Relaxed crystal structures

TmRh4B4 (P42/nmc), relaxed in r2SCAN:
{"group": "P4_2/nmc", "origin": 2, "cell": {"a": 5.292, "c": 7.376}, "sites": [["Tm", "2a", 0.75, 0.25, 0.75], ["Rh", "8g", 0.25, 0.5015, 0.6034], ["B", "8g", 0.25, 0.08, 0.8986]]}

TmPt2B (P6222), relaxed in r2SCAN:
{"group": "P6_222", "cell": {"a": 5.263, "c": 7.932}, "sites": [["Tm", "3c", 0.5, 0, 0], ["Pt", "6i", 0.1522, 0.3044, 0], ["B", "3d", 0.5, 0, 0.5]]}

TmOs3B2 (P6/mmm), relaxed in r2SCAN:
{"group": "P6/mmm", "cell": {"a": 5.497, "c": 3.013}, "sites": [["Tm", "1a", 0, 0, 0], ["Os", "3g", 0.5, 0, 0.5], ["B", "2c", "1/3", "2/3", 0]]}

TmCo3B2 (P6/mmm), relaxed in r2SCAN:
{"group": "P6/mmm", "cell": {"a": 4.98, "c": 2.927}, "sites": [["Tm", "1a", 0, 0, 0], ["Co", "3g", 0.5, 0, 0.5], ["B", "2c", "1/3", "2/3", 0]]}

Tm2Ir5B4 (Fmmm), relaxed in r2SCAN:
{"group": "Fmmm", "cell": {"a": 5.452, "b": 9.606, "c": 11.364}, "sites": [["Tm", "8i", 0, 0, 0.1384], ["Ir", "4b", 0, 0, 0.5], ["Ir", "8e", 0.25, 0.25, 0], ["Ir", "8f", 0.25, 0.25, 0.25], ["B", "16m", 0, 0.3461, 0.1342]]}
